Relaxed structures from a DFT study of interstitial H near the interface of SiO2 on the polar faces of GaN

They can include metastable forms and reference structures, such as a clean host or a free molecule. Learned potentials proposed many of the starting structures, and made any amorphous part.

A periodic cell (Ga79H7N75O73Si33, charge -1), relaxed in r2SCAN:
267
Lattice="11.4786 0 0 -0.4415 11.4701 0 0.483 -0.349 25.1699" pbc="T T T"
N 2.287 8.854 0.433
N 8.447 7.213 0.482
N 4.595 11.118 0.615
N 9.371 4.201 0.69
N 3.218 5.732 0.702
N 0.128 6.47 0.682
N 5.38 8.01 0.66
N 1.879 0.459 0.848
N 1.01 3.472 0.845
N 6.252 4.885 0.75
N 10.699 9.573 0.79
N 7.713 10.364 0.812
N 10.311 1.219 0.877
N 7.192 1.921 0.908
N 4.111 2.722 0.976
Ga 10.259 7.733 1.215
Ga 4.057 9.351 1.223
Ga 8.015 5.461 1.293
Ga 1.876 7.062 1.262
Ga 7.172 8.555 1.295
Ga 1.003 10.087 1.343
Ga 6.764 0.105 1.425
Ga 3.712 0.881 1.365
Ga 8.971 2.449 1.439
Ga 2.761 3.998 1.439
Ga 11.118 4.744 1.36
Ga 4.992 6.205 1.369
Ga 0.557 1.709 1.503
Ga 5.882 3.189 1.539
Ga 9.45 10.912 1.46
N 1.904 7.041 3.244
N 10.298 7.726 3.158
N 7.095 8.523 3.203
N 4.054 9.323 3.22
N 3.671 0.884 3.342
N 11.145 4.713 3.317
N 8.061 5.548 3.275
N 4.971 6.243 3.31
N 0.97 10.062 3.297
N 6.772 0.095 3.374
N 0.59 1.689 3.421
N 8.94 2.471 3.39
N 2.764 3.976 3.371
N 9.428 10.938 3.354
N 5.87 3.193 3.45
Ga 3.211 5.768 3.949
Ga 0.12 6.517 3.881
Ga 5.381 8.048 3.902
Ga 2.31 8.824 3.929
Ga 1.892 0.36 3.967
Ga 10.284 1.203 4.013
Ga 7.192 1.885 4.015
Ga 4.082 2.677 4.003
Ga 0.998 3.476 3.998
Ga 9.358 4.276 3.966
Ga 6.328 5.013 3.982
Ga 8.526 7.393 3.968
Ga 10.612 9.514 3.973
Ga 7.714 10.233 4.006
Ga 4.553 11.074 3.964
H 8.941 9.013 4.617
N 1.889 0.385 5.927
N 0.989 3.463 5.935
N 9.363 4.232 5.924
N 6.289 4.994 5.936
N 3.219 5.762 5.9
N 0.114 6.524 5.87
N 5.423 8.048 5.891
N 2.35 8.825 5.899
N 4.53 11.091 5.936
N 10.278 1.158 5.971
N 7.163 1.92 5.958
N 4.067 2.692 5.958
N 8.482 7.216 5.971
N 10.777 9.567 5.953
N 7.598 10.351 5.989
Ga 8.933 2.442 6.539
Ga 11.135 4.735 6.526
Ga 1.892 7.039 6.499
Ga 10.248 7.794 6.536
Ga 9.405 10.808 6.55
Ga 6.734 0.139 6.587
Ga 3.641 0.892 6.555
Ga 0.582 1.668 6.563
Ga 5.846 3.215 6.555
Ga 2.742 3.994 6.555
Ga 8.038 5.479 6.616
Ga 4.979 6.274 6.567
Ga 7.193 8.543 6.572
Ga 4.112 9.305 6.568
Ga 1.025 10.083 6.586
N 1.921 7.039 8.435
N 3.635 0.897 8.517
N 0.598 1.662 8.53
N 8.914 2.443 8.476
N 5.835 3.221 8.513
N 2.713 4.005 8.503
N 11.133 4.71 8.48
N 4.982 6.266 8.542
N 10.256 7.79 8.507
N 9.428 10.806 8.514
N 6.749 0.139 8.554
N 8.021 5.486 8.59
N 7.189 8.548 8.554
N 4.122 9.307 8.556
N 1.02 10.088 8.575
Ga 10.26 1.165 9.023
Ga 0.152 6.515 9.001
Ga 7.156 1.945 9.141
Ga 4.042 2.721 9.067
Ga 9.368 4.207 9.139
Ga 2.332 8.786 9.146
Ga 4.534 11.124 9.133
Ga 1.901 0.392 9.23
Ga 0.969 3.455 9.18
Ga 6.253 4.975 9.247
Ga 3.207 5.768 9.176
Ga 8.503 7.272 9.198
Ga 5.455 8.02 9.21
Ga 10.743 9.537 9.202
Ga 7.664 10.335 9.17
N 10.228 1.179 10.906
N 0.222 6.514 10.872
N 3.981 2.752 10.956
N 7.121 1.951 11.096
N 9.354 4.195 11.084
N 3.221 5.759 11.105
N 2.368 8.789 11.101
N 7.733 10.36 11.128
N 4.526 11.142 11.125
N 0.899 3.425 11.213
N 8.504 7.261 11.19
N 5.479 8.042 11.242
N 1.922 0.401 11.297
N 6.208 4.948 11.268
N 10.787 9.481 11.257
Ga 4.122 9.331 11.487
Ga 11.103 4.835 11.606
Ga 6.793 0.152 11.706
Ga 3.739 1.039 11.741
Ga 0.431 1.572 11.702
Ga 8.916 2.408 11.679
Ga 5.714 3.113 11.731
Ga 10.345 7.592 11.662
Ga 9.533 10.899 11.682
Ga 2.713 3.994 11.795
Ga 8.013 5.44 11.772
Ga 1.889 6.991 11.79
Ga 7.267 8.611 11.893
Ga 1.089 10.026 11.917
Ga 4.907 6.26 11.962
O 10.639 6.024 13.066
O 10.949 0.31 13.201
O 4.877 2.039 13.216
H 2.723 3.94 13.322
H 1.683 6.924 13.301
O 8.937 1.989 13.448
O 6.648 -0.152 13.455
O 8.181 5.295 13.567
O 7.393 8.937 13.693
O 1.465 9.767 13.668
O 4.795 6.357 13.794
Si 9.605 5.571 14.243
Si 9.82 0.919 14.264
Si 7.068 10.358 14.411
Si 4.959 2.424 14.813
O 8.492 11.117 14.772
O 6.061 3.635 14.874
O 3.175 8.084 14.91
Si 2.387 9.497 14.943
O 10.13 4.247 14.985
O 3.541 10.653 14.963
Si 3.931 6.67 15.121
O 3.511 2.917 15.339
O 2.809 5.492 15.34
O 9.623 6.829 15.268
O 10.582 1.672 15.479
O 0.979 3.5 15.689
O 6.094 10.238 15.72
O 5.431 1.204 15.754
Si 10.89 3.198 15.943
Si 2.49 4.022 15.936
O 7.368 5.844 16.03
Si 4.733 11.083 15.982
Si 6.78 4.315 16.16
O 1.538 9.56 16.306
Si 8.52 6.948 16.43
O 4.788 6.785 16.537
O 8.187 8.526 16.65
O 7.907 3.296 16.705
O 10.5 9.879 16.849
O 5.626 4.44 17.299
O 10.353 3.343 17.484
O 2.626 4.097 17.523
Si 0.492 9.594 17.507
Si 9.019 9.657 17.48
O 4.222 10.805 17.491
O 8.106 10.981 17.675
Si 5.272 5.933 17.851
O 9.119 6.471 17.856
Si 8.819 3.204 18.051
O 0.513 8.169 18.3
O 0.913 10.8 18.524
O 6.603 6.434 18.679
O 8.565 1.822 18.831
Si 2.748 4.862 18.922
O 4.065 5.816 18.914
Si 4.869 -0.176 19.022
Si 8.004 0.316 18.991
O 9.37 9.2 19
O 6.414 0.274 19.138
O 8.356 4.369 19.09
Si 8.139 5.978 19.054
O 1.459 5.803 19.189
O 3.988 1.165 19.276
Si 0.99 7.3 19.589
O 2.905 3.661 19.97
O 4.018 10.051 20.004
Si 1.192 -0.135 20.056
O 2.27 8.048 20.227
O 1.644 1.404 20.278
Si 3.126 2.1 20.296
O 8.141 11.074 20.333
O 8.599 6.639 20.442
Si 9.431 10.107 20.352
O 10.686 11.117 20.46
O 11.233 7.125 20.641
Si 2.866 9.376 20.944
O 1.67 10.46 21.048
Si 9.774 7.365 21.295
O 9.502 8.955 21.465
O 3.96 2.184 21.671
O 5.334 0.025 22.342
O 3.241 8.927 22.459
Si 4.828 1.467 22.816
O 9.651 6.751 22.806
O 5.714 8.959 23.394
O 4.932 4.468 23.495
O 11.054 4.595 23.511
O 2.335 5.014 23.529
O 1.133 7.633 23.482
O 6.046 2.229 23.574
O 9.778 2.241 23.589
O 8.356 4.415 23.61
O 6.961 6.569 23.63
O 1.123 1.179 23.709
O 7.781 -0.245 23.763
O 4.256 6.901 23.77
O 8.319 8.643 23.792
Si 2.289 8.694 23.78
Ga 5.597 10.696 23.797
O 9.902 10.67 23.793
Ga 0.777 5.879 23.912
Si 8.516 7.056 23.925
O 1.646 10.196 23.857
O 3.692 1.037 23.956
Si 9.785 3.777 24.035
Ga 6.608 3.997 23.979
Ga 10.853 0.909 24.089
Si 3.776 5.369 24.077
Si 5.713 7.554 24.069
Si 8.439 10.177 24.22
Si 2.306 0.271 24.261
H 11.144 9.352 24.945
H 1.505 3.068 24.992
H 7.64 1.529 25.052
H 4.676 2.393 25.131

A periodic cell (Ga79H7N75O73Si33, charge -1), relaxed in r2SCAN:
267
Lattice="11.4786 0 0 -0.4415 11.4701 0 0.483 -0.349 25.1699" pbc="T T T"
N 2.295 8.852 0.433
N 8.449 7.229 0.51
N 4.557 11.119 0.574
N 9.381 4.218 0.662
N 3.219 5.735 0.727
N 0.115 6.487 0.711
N 5.406 8.023 0.693
N 1.865 0.475 0.847
N 6.247 4.883 0.754
N 10.713 9.56 0.783
N 7.706 10.374 0.809
N 10.3 1.201 0.872
N 7.186 1.939 0.861
N 1.003 3.467 0.86
N 4.114 2.73 0.981
Ga 4.062 9.357 1.223
Ga 8.011 5.452 1.271
Ga 1.875 7.067 1.272
Ga 10.249 7.744 1.254
Ga 1.019 10.097 1.318
Ga 6.729 0.127 1.351
Ga 3.699 0.892 1.359
Ga 8.967 2.461 1.397
Ga 11.118 4.746 1.365
Ga 4.998 6.209 1.385
Ga 7.192 8.583 1.35
Ga 9.455 10.889 1.45
Ga 0.53 1.705 1.53
Ga 2.757 3.994 1.452
Ga 5.89 3.184 1.559
N 10.251 7.767 3.241
N 4.074 9.31 3.219
N 6.656 0.111 3.269
N 3.638 0.9 3.336
N 8.958 2.537 3.309
N 11.153 4.739 3.319
N 8.046 5.535 3.256
N 4.985 6.262 3.323
N 1.894 7.048 3.253
N 7.189 8.59 3.296
N 1.028 10.069 3.277
N 9.468 10.797 3.342
N 0.523 1.672 3.443
N 2.757 3.975 3.382
N 5.888 3.173 3.467
Ga 9.369 4.276 3.946
Ga 0.117 6.525 3.906
Ga 8.489 7.3 3.935
Ga 5.424 8.068 3.922
Ga 2.343 8.816 3.931
Ga 10.748 9.532 3.929
Ga 4.508 11.083 3.943
Ga 1.87 0.39 3.969
Ga 7.27 1.829 4.042
Ga 4.094 2.679 4.008
Ga 0.978 3.46 4.001
Ga 6.315 4.987 3.985
Ga 3.212 5.771 3.95
Ga 7.651 10.45 4.001
Ga 10.152 1.147 4.053
H 8.494 0.658 4.659
N 1.894 0.383 5.929
N 0.99 3.471 5.938
N 9.361 4.243 5.911
N 6.291 5.016 5.939
N 3.218 5.768 5.901
N 0.117 6.525 5.885
N 8.498 7.271 5.907
N 5.411 8.05 5.902
N 2.342 8.831 5.899
N 10.737 9.561 5.897
N 4.542 11.094 5.922
N 10.317 1.177 6.029
N 7.126 1.956 6.007
N 4.058 2.701 5.965
N 7.617 10.281 5.983
Ga 8.924 2.443 6.541
Ga 11.133 4.731 6.529
Ga 1.896 7.042 6.505
Ga 10.258 7.796 6.534
Ga 9.398 10.828 6.547
Ga 6.76 0.137 6.569
Ga 3.651 0.895 6.553
Ga 0.603 1.679 6.58
Ga 5.831 3.237 6.574
Ga 2.737 4.001 6.556
Ga 8.047 5.504 6.589
Ga 4.971 6.28 6.571
Ga 7.174 8.528 6.585
Ga 4.107 9.319 6.569
Ga 1.003 10.085 6.569
N 1.921 7.045 8.439
N 6.757 0.136 8.541
N 3.639 0.901 8.516
N 0.611 1.671 8.549
N 8.914 2.454 8.481
N 5.826 3.238 8.532
N 2.709 4.014 8.505
N 11.131 4.714 8.482
N 4.978 6.274 8.545
N 10.254 7.796 8.497
N 9.429 10.807 8.511
N 8.025 5.505 8.565
N 7.187 8.544 8.562
N 4.12 9.315 8.555
N 1.009 10.09 8.557
Ga 10.264 1.172 9.013
Ga 0.15 6.52 9
Ga 7.154 1.95 9.129
Ga 4.036 2.729 9.072
Ga 9.363 4.217 9.134
Ga 2.327 8.795 9.141
Ga 4.541 11.131 9.127
Ga 1.905 0.393 9.228
Ga 0.97 3.463 9.189
Ga 6.255 4.989 9.246
Ga 3.206 5.773 9.181
Ga 8.505 7.278 9.205
Ga 5.449 8.025 9.214
Ga 10.739 9.542 9.205
Ga 7.666 10.335 9.168
N 10.227 1.183 10.9
N 0.217 6.52 10.871
N 3.974 2.758 10.961
N 7.118 1.955 11.089
N 9.349 4.205 11.08
N 3.219 5.766 11.111
N 2.364 8.798 11.096
N 7.732 10.364 11.126
N 4.527 11.149 11.12
N 0.895 3.434 11.221
N 8.504 7.266 11.192
N 5.476 8.05 11.245
N 1.922 0.403 11.297
N 6.208 4.958 11.268
N 10.785 9.485 11.255
Ga 4.119 9.34 11.483
Ga 11.098 4.841 11.607
Ga 6.792 0.158 11.704
Ga 3.738 1.044 11.742
Ga 0.43 1.576 11.694
Ga 8.914 2.412 11.67
Ga 5.713 3.119 11.723
Ga 10.344 7.598 11.668
Ga 9.531 10.905 11.68
Ga 2.711 4.001 11.803
Ga 8.011 5.446 11.778
Ga 1.886 6.999 11.789
Ga 7.265 8.617 11.893
Ga 1.087 10.032 11.92
Ga 4.906 6.267 11.966
O 10.636 6.033 13.068
O 10.945 0.31 13.198
O 4.879 2.044 13.216
H 2.723 3.948 13.329
H 1.678 6.939 13.299
O 8.935 1.993 13.44
O 6.643 -0.155 13.451
O 8.179 5.305 13.572
O 7.397 8.94 13.693
O 1.463 9.766 13.67
O 4.797 6.367 13.798
Si 9.604 5.577 14.248
Si 9.816 0.924 14.258
Si 7.066 10.36 14.409
Si 4.959 2.426 14.813
O 8.486 11.125 14.771
O 6.058 3.64 14.878
O 3.172 8.086 14.918
Si 2.383 9.498 14.947
O 10.13 4.25 14.983
O 3.537 10.654 14.966
Si 3.931 6.673 15.125
O 3.51 2.916 15.339
O 2.809 5.493 15.333
O 9.623 6.83 15.278
O 10.579 1.676 15.474
O 0.977 3.501 15.687
O 6.092 10.238 15.717
O 5.431 1.205 15.753
Si 10.889 3.201 15.941
Si 2.489 4.024 15.932
O 7.368 5.844 16.038
Si 4.732 11.085 15.982
Si 6.778 4.315 16.166
O 1.531 9.562 16.308
Si 8.519 6.948 16.439
O 4.785 6.782 16.543
O 7.905 3.295 16.707
O 8.182 8.525 16.654
O 10.494 9.881 16.855
O 5.625 4.439 17.307
O 10.351 3.344 17.483
O 2.625 4.105 17.518
Si 0.487 9.595 17.511
Si 9.013 9.657 17.485
O 4.224 10.807 17.491
O 8.099 10.979 17.679
Si 5.269 5.931 17.859
O 9.116 6.474 17.867
Si 8.818 3.203 18.052
O 0.506 8.17 18.304
O 0.91 10.798 18.53
O 6.6 6.431 18.689
O 8.566 1.82 18.833
Si 2.741 4.865 18.921
O 4.061 5.815 18.92
Si 4.866 -0.176 19.024
Si 8.001 0.317 18.995
O 9.363 9.198 19.005
O 6.41 0.278 19.145
O 8.356 4.366 19.092
Si 8.136 5.976 19.064
O 1.451 5.804 19.188
O 3.98 1.162 19.276
Si 0.983 7.3 19.592
O 2.889 3.658 19.963
O 4.017 10.047 20.001
Si 1.19 -0.14 20.063
O 2.266 8.045 20.228
O 1.639 1.4 20.284
Si 3.118 2.1 20.293
O 8.138 11.075 20.338
Si 9.426 10.104 20.358
O 8.599 6.628 20.456
O 10.685 11.109 20.468
O 11.229 7.127 20.649
Si 2.866 9.371 20.943
O 1.67 10.456 21.053
Si 9.771 7.362 21.306
O 9.491 8.951 21.469
O 3.957 2.198 21.664
O 5.306 0.03 22.33
O 3.247 8.916 22.457
Si 4.82 1.478 22.81
O 9.653 6.757 22.824
O 5.722 8.948 23.394
O 4.921 4.464 23.515
O 11.059 4.612 23.491
O 1.128 7.648 23.493
O 6.049 2.232 23.555
O 9.794 2.249 23.579
O 8.354 4.411 23.603
O 2.33 5.039 23.562
O 1.117 1.178 23.693
O 6.971 6.564 23.66
O 7.757 -0.253 23.761
O 4.274 6.903 23.807
O 8.314 8.646 23.796
Si 2.298 8.697 23.782
Ga 5.57 10.687 23.773
O 9.887 10.671 23.779
Ga 0.765 5.899 23.928
Si 8.521 7.066 23.946
O 1.67 10.206 23.861
O 3.683 1.066 23.956
Si 9.794 3.787 24.017
Ga 6.605 3.995 23.982
Ga 10.851 0.903 24.085
Si 3.777 5.375 24.103
Si 5.732 7.557 24.096
Si 8.426 10.181 24.215
Si 2.304 0.287 24.259
H 11.163 9.303 24.934
H 7.618 1.57 25.007
H 1.498 3.055 25.007
H 4.682 2.407 25.137

A periodic cell (Ga79H7N75O73Si33, net moment 1 μB), relaxed in r2SCAN:
267
Lattice="11.4786 0 0 -0.4415 11.4701 0 0.483 -0.349 25.1699" pbc="T T T"
N 2.303 8.838 0.411
N 8.466 7.147 0.478
N 4.532 11.093 0.533
N 5.383 7.997 0.618
N 9.385 4.173 0.677
N 6.242 4.885 0.724
N 3.215 5.732 0.687
N 0.115 6.471 0.689
N 1.871 0.46 0.812
N 7.199 1.975 0.839
N 1.014 3.474 0.822
N 10.741 9.522 0.766
N 10.33 1.225 0.852
N 4.103 2.716 0.937
N 7.725 10.331 0.941
Ga 6.682 0.181 1.205
Ga 10.253 7.71 1.245
Ga 7.172 8.434 1.221
Ga 4.062 9.331 1.2
Ga 3.691 0.882 1.331
Ga 8.012 5.401 1.27
Ga 1.873 7.054 1.251
Ga 1.049 10.079 1.302
Ga 8.979 2.434 1.427
Ga 2.762 3.997 1.421
Ga 11.123 4.735 1.351
Ga 4.981 6.194 1.352
Ga 9.58 10.913 1.371
Ga 0.577 1.72 1.486
Ga 5.862 3.199 1.515
N 6.715 0.151 3.227
N 8.056 5.485 3.247
N 1.893 7.041 3.227
N 10.243 7.77 3.224
N 7.174 8.481 3.189
N 4.093 9.31 3.19
Ga 7.643 10.323 3.187
N 3.673 0.882 3.303
N 2.764 3.972 3.348
N 11.142 4.717 3.302
N 4.983 6.253 3.288
N 1.018 10.064 3.256
N 9.457 10.85 3.326
N 0.579 1.673 3.399
N 8.949 2.425 3.368
N 5.864 3.185 3.42
Ga 3.211 5.765 3.943
Ga 0.118 6.514 3.904
Ga 8.507 7.251 3.936
Ga 5.405 8.043 3.918
Ga 2.345 8.808 3.922
Ga 10.742 9.527 3.941
Ga 4.542 11.072 3.939
Ga 1.909 0.371 3.962
Ga 10.286 1.167 4.019
Ga 7.187 1.894 3.997
Ga 4.078 2.672 3.998
Ga 0.998 3.471 3.994
Ga 9.374 4.232 3.965
Ga 6.308 4.992 3.981
H 7.623 10.327 5.142
N 1.893 0.372 5.904
N 7.171 1.903 5.926
N 4.075 2.684 5.938
N 0.996 3.456 5.916
N 9.37 4.232 5.905
N 6.302 4.998 5.917
N 3.227 5.756 5.879
N 0.122 6.518 5.864
N 8.499 7.273 5.888
N 5.433 8.045 5.873
N 2.354 8.821 5.869
N 10.746 9.552 5.883
N 4.553 11.085 5.893
N 10.286 1.15 5.954
N 7.639 10.323 6.151
Ga 8.937 2.44 6.548
Ga 11.148 4.725 6.539
Ga 1.908 7.034 6.511
Ga 10.269 7.784 6.547
Ga 6.707 0.163 6.636
Ga 3.649 0.882 6.563
Ga 0.6 1.668 6.574
Ga 5.853 3.214 6.561
Ga 2.75 3.988 6.562
Ga 8.053 5.495 6.6
Ga 4.977 6.266 6.583
Ga 7.17 8.485 6.635
Ga 4.115 9.305 6.576
Ga 1.027 10.069 6.583
Ga 9.475 10.826 6.61
N 1.932 7.04 8.425
N 3.646 0.883 8.5
N 0.605 1.66 8.519
N 8.92 2.442 8.465
N 5.845 3.222 8.498
N 2.72 3.998 8.492
N 11.142 4.707 8.472
N 4.987 6.271 8.529
N 10.261 7.791 8.489
N 4.133 9.305 8.515
N 1.023 10.078 8.543
N 9.451 10.804 8.529
N 6.754 0.135 8.555
N 8.034 5.5 8.554
N 7.192 8.539 8.563
Ga 10.271 1.172 9.047
Ga 0.167 6.517 9.01
Ga 4.05 2.71 9.073
Ga 9.373 4.212 9.143
Ga 1.91 0.382 9.238
Ga 7.16 1.944 9.161
Ga 0.979 3.45 9.198
Ga 3.216 5.765 9.185
Ga 8.511 7.273 9.228
Ga 2.366 8.791 9.18
Ga 10.766 9.528 9.239
Ga 7.673 10.331 9.192
Ga 4.531 11.091 9.186
Ga 6.257 4.984 9.254
Ga 5.434 8.034 9.27
N 10.231 1.18 10.915
N 0.225 6.511 10.87
N 3.984 2.75 10.952
N 7.133 1.959 11.095
N 9.359 4.201 11.075
N 3.229 5.755 11.101
N 2.388 8.791 11.086
N 7.741 10.362 11.125
N 4.539 11.137 11.114
N 0.901 3.42 11.212
N 8.52 7.262 11.193
N 5.491 8.037 11.221
N 1.926 0.395 11.281
N 6.215 4.948 11.26
N 10.795 9.481 11.26
Ga 11.111 4.837 11.612
Ga 6.777 0.148 11.697
Ga 3.762 1.02 11.729
Ga 0.438 1.558 11.724
Ga 8.921 2.413 11.691
Ga 5.716 3.114 11.739
Ga 10.359 7.59 11.685
Ga 9.537 10.896 11.699
Ga 2.722 3.997 11.799
Ga 8.015 5.444 11.779
Ga 1.909 7.016 11.781
Ga 7.247 8.608 11.889
Ga 4.124 9.333 11.896
Ga 1.127 10.006 11.918
Ga 4.916 6.291 11.959
O 10.642 6.031 13.07
O 10.967 0.332 13.203
O 4.886 2.064 13.217
H 2.716 3.934 13.324
H 1.689 6.911 13.289
O 6.718 -0.067 13.461
O 8.974 2.025 13.461
O 8.186 5.301 13.571
O 7.423 8.977 13.676
O 1.418 9.768 13.69
O 4.78 6.386 13.793
Si 9.839 0.94 14.276
Si 9.607 5.584 14.253
Si 7.091 10.392 14.402
Si 4.966 2.436 14.817
O 8.521 11.135 14.79
O 6.065 3.651 14.886
Si 2.375 9.515 14.947
O 10.134 4.269 15.006
O 3.127 8.084 14.981
O 3.527 10.673 14.981
Si 3.922 6.688 15.127
O 3.517 2.921 15.349
O 2.817 5.493 15.342
O 9.618 6.849 15.271
O 10.596 1.688 15.496
O 0.984 3.513 15.698
O 6.101 10.253 15.697
O 5.44 1.215 15.755
Si 2.498 4.029 15.939
Si 10.899 3.215 15.956
O 7.376 5.849 16.046
Si 4.74 11.094 15.97
Si 6.782 4.322 16.174
O 1.527 9.629 16.316
Si 8.522 6.959 16.439
O 4.794 6.79 16.539
O 7.909 3.302 16.72
O 8.182 8.534 16.675
O 10.484 9.904 16.872
O 5.632 4.448 17.319
O 10.36 3.36 17.5
O 2.627 4.109 17.531
Si 0.484 9.627 17.51
Si 9.007 9.67 17.5
O 4.256 10.816 17.493
O 8.082 10.983 17.707
Si 5.272 5.944 17.854
O 9.124 6.485 17.869
Si 8.826 3.216 18.061
O 0.523 8.195 18.296
O 0.884 10.818 18.559
O 6.601 6.446 18.692
O 8.58 1.836 18.851
Si 2.746 4.883 18.921
O 4.064 5.833 18.922
Si 4.873 -0.152 19.015
Si 7.997 0.341 19.012
O 9.373 9.22 19.029
O 8.36 4.379 19.104
Si 8.134 5.986 19.055
O 6.407 0.32 19.18
O 1.458 5.825 19.202
O 3.963 1.173 19.267
Si 0.991 7.326 19.58
O 2.893 3.683 19.979
O 4.024 10.072 20.003
Si 1.182 -0.115 20.084
O 2.261 8.07 20.249
O 1.63 1.426 20.306
Si 3.113 2.12 20.282
Si 9.42 10.126 20.377
O 8.137 11.102 20.363
O 8.591 6.646 20.453
O 10.689 11.115 20.536
O 11.228 7.174 20.637
Si 2.87 9.403 20.931
O 1.686 10.496 21.074
Si 9.766 7.391 21.276
O 9.451 8.97 21.501
O 3.968 2.2 21.655
O 5.387 0.049 22.278
O 3.261 8.965 22.464
Si 4.844 1.473 22.774
O 9.677 6.762 22.8
O 5.768 8.916 23.307
O 4.92 4.462 23.483
O 11.062 4.575 23.511
O 2.319 5.007 23.538
O 1.138 7.625 23.472
O 6.055 2.233 23.556
O 9.75 2.225 23.576
O 8.37 4.437 23.622
O 6.969 6.536 23.603
O 1.12 1.169 23.67
O 4.254 6.895 23.743
Ga 5.535 10.635 23.712
Si 2.292 8.69 23.755
O 7.724 -0.305 23.939
O 3.706 0.99 23.905
Ga 6.604 4.005 23.945
Ga 0.763 5.881 23.897
Si 8.531 6.987 23.909
O 8.315 8.594 23.909
O 1.61 10.175 23.863
O 9.873 10.655 23.869
Ga 10.855 0.911 24.05
Si 9.792 3.763 24.024
Si 5.721 7.528 24.015
Si 3.766 5.364 24.06
Si 2.305 0.259 24.218
Si 8.43 10.131 24.292
H 11.21 9.252 24.916
H 7.663 1.651 24.984
H 1.508 3.079 24.968
H 4.671 2.395 25.092
